Relaxed structures from a DFT study of P at the Σ9 (114)[1-10] symmetric tilt grain boundary in fcc Rh

They can include metastable forms and reference structures, such as a clean host or a free molecule. Learned potentials proposed many of the starting structures, and made any amorphous part.

A slab (PRh216, net moment 3.6 μB), relaxed in r2SCAN with the first 32 atoms held:
217
Lattice="10.7498 0 0 5.3749 11.4019 0 0 0 37.09" pbc="T T F"
Rh 3.36 7.096 17.914
Rh 6.048 7.096 17.914
Rh 8.735 7.096 17.914
Rh 11.423 7.096 17.914
Rh 2.017 0.627 18.522
Rh 4.704 0.627 18.522
Rh 7.391 0.627 18.522
Rh 10.079 0.627 18.522
Rh 4.704 5.004 19.015
Rh 7.391 5.004 19.015
Rh 10.079 5.004 19.015
Rh 12.767 5.004 19.015
Rh 4.704 8.548 19.587
Rh 7.391 8.548 19.587
Rh 10.079 8.548 19.587
Rh 12.767 8.548 19.587
Rh 3.36 2.859 19.709
Rh 6.048 2.859 19.709
Rh 8.735 2.859 19.709
Rh 11.423 2.859 19.709
Rh 6.048 10.693 20.263
Rh 8.735 10.693 20.263
Rh 11.423 10.693 20.263
Rh 14.11 10.693 20.263
Rh 3.36 6.315 20.772
Rh 6.048 6.315 20.772
Rh 8.735 6.315 20.772
Rh 11.423 6.315 20.772
Rh 2.017 1.376 21.355
Rh 4.704 1.376 21.355
Rh 7.391 1.376 21.355
Rh 10.079 1.376 21.355
Rh 3.364 5.926 6.496
Rh 6.055 5.907 6.492
Rh 8.729 5.908 6.492
Rh 11.42 5.926 6.496
P 12.766 10.145 7.089
Rh 6.049 3.224 7.382
Rh 8.735 3.225 7.381
Rh 3.358 3.256 7.385
Rh 11.427 3.256 7.385
Rh 12.766 7.923 7.561
Rh 4.742 7.848 7.671
Rh 10.041 7.848 7.671
Rh 7.391 7.87 7.69
Rh 7.394 0.915 7.798
Rh 2.018 0.891 7.949
Rh 4.659 0.922 7.943
Rh 10.127 0.922 7.944
Rh 4.703 5.327 8.587
Rh 7.392 5.319 8.59
Rh 10.081 5.327 8.587
Rh 12.767 5.325 8.585
Rh 6.057 9.905 8.905
Rh 8.727 9.905 8.906
Rh 11.369 9.94 8.873
Rh 14.163 9.939 8.873
Rh 2.017 2.844 9.583
Rh 4.703 2.862 9.579
Rh 7.392 2.86 9.585
Rh 10.081 2.862 9.579
Rh 6.045 7.321 9.896
Rh 8.74 7.321 9.896
Rh 11.432 7.324 9.883
Rh 14.102 7.324 9.884
Rh 2.017 0.318 10.416
Rh 4.703 0.304 10.404
Rh 7.392 0.341 10.41
Rh 10.081 0.304 10.404
Rh 3.357 4.78 10.809
Rh 6.044 4.787 10.817
Rh 8.739 4.786 10.817
Rh 11.426 4.781 10.809
Rh 4.718 9.203 11.242
Rh 7.393 9.212 11.225
Rh 10.067 9.202 11.243
Rh 12.767 9.216 11.206
Rh 6.051 2.221 11.748
Rh 8.733 2.221 11.749
Rh 3.362 2.226 11.757
Rh 11.422 2.226 11.757
Rh 4.705 6.692 12.117
Rh 7.392 6.693 12.123
Rh 10.078 6.692 12.117
Rh 12.767 6.7 12.111
Rh 6.048 11.081 12.632
Rh 8.735 11.081 12.632
Rh 11.424 11.08 12.625
Rh 14.109 11.08 12.626
Rh 4.704 4.147 13.041
Rh 7.392 4.149 13.041
Rh 10.08 4.147 13.042
Rh 2.017 4.157 13.041
Rh 6.055 8.592 13.523
Rh 8.729 8.592 13.523
Rh 11.422 8.595 13.501
Rh 14.111 8.595 13.501
Rh 2.017 1.559 13.976
Rh 4.703 1.558 13.976
Rh 7.391 1.558 13.974
Rh 10.08 1.558 13.976
Rh 3.357 6.085 14.35
Rh 6.044 6.078 14.349
Rh 8.738 6.078 14.349
Rh 11.425 6.085 14.35
Rh 7.392 10.463 14.947
Rh 10.082 10.463 14.938
Rh 12.767 10.461 14.945
Rh 15.452 10.463 14.938
Rh 3.36 3.478 15.217
Rh 6.048 3.476 15.218
Rh 8.736 3.477 15.218
Rh 11.423 3.478 15.217
Rh 4.7 7.99 15.784
Rh 7.391 7.988 15.782
Rh 10.082 7.99 15.785
Rh 12.766 7.99 15.782
Rh 0.673 0.944 16.235
Rh 3.361 0.944 16.235
Rh 6.048 0.944 16.234
Rh 8.735 0.944 16.234
Rh 4.703 5.37 16.478
Rh 7.391 5.369 16.477
Rh 10.079 5.37 16.478
Rh 12.766 5.369 16.478
Rh 2.017 2.935 17.415
Rh 4.705 2.935 17.415
Rh 7.392 2.935 17.414
Rh 10.079 2.935 17.416
Rh 6.047 9.838 17.384
Rh 8.736 9.837 17.386
Rh 11.423 9.838 17.38
Rh 14.109 9.837 17.381
Rh 2.016 4.138 21.918
Rh 4.703 4.139 21.918
Rh 7.39 4.139 21.917
Rh 10.078 4.139 21.918
Rh 6.048 8.629 21.876
Rh 8.735 8.628 21.875
Rh 11.423 8.629 21.875
Rh 14.11 8.629 21.876
Rh 6.047 11.062 22.808
Rh 8.735 11.061 22.808
Rh 11.422 11.061 22.809
Rh 14.109 11.062 22.808
Rh 4.704 6.648 23.067
Rh 7.391 6.648 23.067
Rh 10.078 6.648 23.067
Rh 12.766 6.648 23.067
Rh 3.36 2.279 23.473
Rh 6.047 2.279 23.473
Rh 8.735 2.279 23.473
Rh 11.422 2.279 23.473
Rh 4.704 9.17 24.076
Rh 7.391 9.17 24.077
Rh 10.079 9.17 24.076
Rh 12.766 9.17 24.077
Rh 3.361 4.753 24.35
Rh 6.048 4.753 24.35
Rh 8.735 4.753 24.35
Rh 11.423 4.753 24.35
Rh 2.016 0.363 24.934
Rh 4.704 0.363 24.934
Rh 7.391 0.363 24.934
Rh 10.079 0.363 24.934
Rh 6.047 7.27 25.34
Rh 8.735 7.27 25.34
Rh 11.422 7.27 25.34
Rh 14.11 7.27 25.34
Rh 2.016 2.875 25.752
Rh 4.704 2.875 25.752
Rh 7.391 2.875 25.752
Rh 10.079 2.875 25.752
Rh 6.047 9.843 26.272
Rh 8.735 9.843 26.272
Rh 11.422 9.843 26.272
Rh 14.11 9.843 26.272
Rh 4.703 5.375 26.63
Rh 7.391 5.375 26.629
Rh 10.079 5.375 26.629
Rh 12.766 5.375 26.629
Rh 0.673 0.959 27.148
Rh 3.36 0.959 27.148
Rh 6.048 0.959 27.148
Rh 8.735 0.959 27.148
Rh 4.703 7.888 27.568
Rh 7.39 7.888 27.568
Rh 10.078 7.888 27.568
Rh 12.765 7.888 27.568
Rh 3.36 3.464 27.983
Rh 6.047 3.464 27.984
Rh 8.735 3.464 27.983
Rh 11.422 3.464 27.983
Rh 7.392 10.46 28.474
Rh 10.079 10.46 28.474
Rh 12.767 10.46 28.474
Rh 15.454 10.46 28.474
Rh 3.36 6.038 28.924
Rh 6.048 6.038 28.924
Rh 8.735 6.038 28.924
Rh 11.423 6.038 28.924
Rh 2.017 1.624 29.427
Rh 4.705 1.624 29.427
Rh 7.392 1.624 29.427
Rh 10.079 1.624 29.427
Rh 6.048 8.569 29.724
Rh 8.736 8.569 29.724
Rh 11.423 8.569 29.724
Rh 14.11 8.569 29.724
Rh 2.017 4.142 30.101
Rh 4.704 4.142 30.101
Rh 7.391 4.142 30.102
Rh 10.079 4.142 30.101
Rh 6.048 11.108 30.589
Rh 8.735 11.108 30.589
Rh 11.423 11.108 30.589
Rh 14.11 11.108 30.589
